Relaxed crystal structures

Gd2O3 (C2/m), relaxed in r2SCAN+rVV10:
{"group": "C2/m", "cell": {"a": 14.039, "b": 3.557, "c": 8.729, "beta": 99.93}, "sites": [["Gd", "4i", 0.135, 0, 0.488], ["Gd", "4i", 0.19, 0, 0.1376], ["Gd", "4i", 0.4664, 0, 0.1875], ["O", "2a", 0, 0, 0], ["O", "4i", 0.0276, 0, 0.656], ["O", "4i", 0.2958, 0, 0.3744], ["O", "4i", 0.3248, 0, 0.0285], ["O", "4i", 0.3716, 0, 0.7157]]}

Gd4Zr3O12 (P-1), relaxed in r2SCAN+rVV10:
{"group": "P-1", "cell": {"a": 6.357, "b": 6.61, "c": 6.42, "alpha": 99.84, "beta": 99.85, "gamma": 98.17}, "sites": [["Zr", "1a", 0, 0, 0], ["Zr", "2i", 0.152, 0.331, 0.6015], ["Gd", "2i", 0.6147, 0.1336, 0.3006], ["Gd", "2i", 0.3005, 0.609, 0.1347], ["O", "2i", 0.3124, 0.9409, 0.0637], ["O", "2i", 0.0783, 0.3, 0.9083], ["O", "2i", 0.9838, 0.1209, 0.3203], ["O", "2i", 0.4078, 0.5626, 0.8096], ["O", "2i", 0.8314, 0.4262, 0.5685], ["O", "2i", 0.5868, 0.8186, 0.4168]]}
